Relaxed point defects in Ag2SnTe2Se (Cmc21)

Each is one defect in a periodic cell, named by the atoms that it adds and removes. Nearby atoms may have rearranged, and its site needn't be the most stable one. Unless it was free, the lattice is the bulk crystal's, which may come from another functional.

In in place of one Sn atom (Ag16InSe8Sn7Te16, charge +1), relaxed in r2SCAN+rVV10:
48
Lattice="0 -7.6246 7.2447 0 -7.6246 -7.2447 13.4554 0 0" pbc="T T T"
Se 6.719 -6.506 -4.685
Te 1.481 -6.48 -4.639
Te 11.987 -6.468 -4.619
Se 13.442 -10.239 -4.533
Te 4.474 -10.138 -4.525
Te 8.996 -10.109 -4.529
Ag 2.151 -8.967 -3.638
Sn 6.728 -8.907 -3.65
Ag 11.306 -8.943 -3.595
Ag 8.318 -4.848 -3.492
Ag 5.136 -4.861 -3.438
In 0.025 -4.433 -3.356
Se 0.004 -12.678 -1.028
Se 6.712 -8.913 -0.987
Se 6.725 -1.257 -1.019
Te 8.993 -12.783 -0.874
Te 2.264 -8.962 -0.91
Te 11.175 -8.932 -0.872
Te 4.451 -5.192 -0.861
Te 8.997 -5.197 -0.911
Te 2.271 -1.387 -0.886
Te 4.456 -12.767 -0.844
Se 13.447 -4.994 -0.833
Te 11.175 -1.362 -0.821
Sn 6.726 -14.058 -0.09
Sn 13.445 -10.216 -0.094
Sn 6.73 -6.472 -0.053
Ag 2.147 -14.004 -0.046
Ag 11.309 -13.96 -0.015
Ag 4.582 -10.157 -0.009
Ag 8.845 -10.169 -0.038
Ag 2.085 -6.396 0.008
Ag 11.352 -6.358 0.046
Ag 4.637 -2.57 -0.015
Ag 8.802 -2.589 -0.019
Sn 0.001 -2.565 0.07
Se 0.018 -9.892 2.541
Se 6.741 -6.416 2.626
Te 4.453 -10.098 2.722
Te 9.04 -10.091 2.697
Te 2.315 -6.212 2.722
Te 11.156 -6.273 2.762
Sn 6.75 -8.861 3.557
Ag 2.178 -8.784 3.642
Sn 0 -5.078 3.571
Ag 8.811 -5.069 3.638
Ag 11.324 -8.847 3.713
Ag 4.687 -5.087 3.676

In in place of one Sn atom (Ag32InSe16Sn15Te32, charge -1), relaxed in r2SCAN+rVV10:
96
Lattice="0 -15.2491 0 -13.4554 -7.6246 0 0 -7.6246 -14.4894" pbc="T T T"
Ag -11.348 -29.242 -14.464
Ag -8.833 -25.418 -14.48
Ag -4.613 -25.413 -14.487
Ag -2.095 -21.607 -14.47
Ag -4.612 -17.8 -14.477
Sn -0.008 -17.833 -14.48
Se -13.454 -25.403 -11.855
Se -6.752 -21.637 -11.865
Se -6.723 -14.009 -11.862
Se -0.009 -10.184 -11.854
Te -2.267 -13.875 -11.76
Te -8.992 -25.335 -11.732
Te -11.185 -21.509 -11.746
Te -2.281 -21.509 -11.75
Te -8.99 -17.718 -11.74
Te -4.456 -17.732 -11.728
Te -11.174 -13.901 -11.745
Te -4.459 -10.124 -11.737
In -13.452 -27.899 -10.908
Ag -11.364 -24.118 -10.874
Sn -6.716 -24.087 -10.912
Ag -4.623 -20.354 -10.879
Ag -8.819 -20.321 -10.859
Ag -11.366 -16.484 -10.882
Sn -6.723 -16.46 -10.911
Ag -2.086 -16.493 -10.885
Ag -8.84 -12.714 -10.89
Sn 0.001 -12.632 -10.908
Ag -2.098 -8.845 -10.896
Ag -4.638 -12.716 -10.841
Se -13.448 -20.297 -8.234
Se -6.708 -16.488 -8.232
Se -13.448 -12.68 -8.198
Se -6.723 -8.868 -8.231
Te -11.208 -24.206 -8.116
Te -9.008 -20.396 -8.11
Te -4.473 -20.409 -8.114
Te -11.206 -16.582 -8.123
Te -2.259 -16.576 -8.131
Te -9.001 -12.775 -8.128
Te -4.464 -12.778 -8.089
Te -2.262 -8.949 -8.138
Sn -6.739 -21.66 -7.286
Sn -0.009 -17.875 -7.296
Ag -8.827 -17.768 -7.261
Sn -6.741 -14.032 -7.284
Ag -8.838 -10.155 -7.255
Sn -0.01 -10.219 -7.285
Ag -11.37 -21.6 -7.219
Ag -4.604 -17.786 -7.243
Ag -11.369 -13.969 -7.216
Ag -2.077 -13.975 -7.233
Ag -4.614 -10.144 -7.24
Ag -2.082 -6.34 -7.228
Se -6.74 -14.008 -4.607
Se -0.009 -10.195 -4.609
Se -6.74 -6.383 -4.608
Se -0.011 -2.581 -4.62
Te -11.2 -21.521 -4.479
Te -8.994 -17.688 -4.514
Te -4.462 -17.716 -4.496
Te -11.181 -13.911 -4.47
Te -2.255 -13.871 -4.492
Te -8.994 -10.067 -4.506
Te -4.46 -10.091 -4.495
Te -2.275 -6.265 -4.481
Sn -6.725 -16.454 -3.651
Ag -2.089 -16.492 -3.651
Sn -13.453 -12.645 -3.656
Sn -6.724 -8.829 -3.651
Ag -8.822 -20.299 -3.646
Sn -13.452 -20.249 -3.611
Ag -11.376 -16.52 -3.617
Ag -8.819 -12.674 -3.626
Ag -4.643 -12.698 -3.627
Ag -11.38 -8.887 -3.631
Ag -2.087 -8.88 -3.632
Ag -4.65 -5.069 -3.615
Se -6.724 -16.501 -0.978
Se -13.446 -12.681 -0.981
Se -6.713 -8.875 -0.978
Te -9 -20.401 -0.906
Se -13.446 -20.306 -0.95
Te -11.2 -16.605 -0.881
Te -2.267 -16.587 -0.911
Te -9.001 -12.771 -0.884
Te -4.472 -12.791 -0.888
Te -11.204 -8.979 -0.89
Te -2.265 -8.975 -0.897
Te -4.47 -5.162 -0.873
Ag -11.357 -13.994 -0.001
Sn -6.739 -14.034 -0.048
Ag -8.828 -10.153 0.001
Sn -6.743 -6.408 -0.046
Ag -2.087 -6.366 -0.016
Sn -0.014 -2.596 -0.04
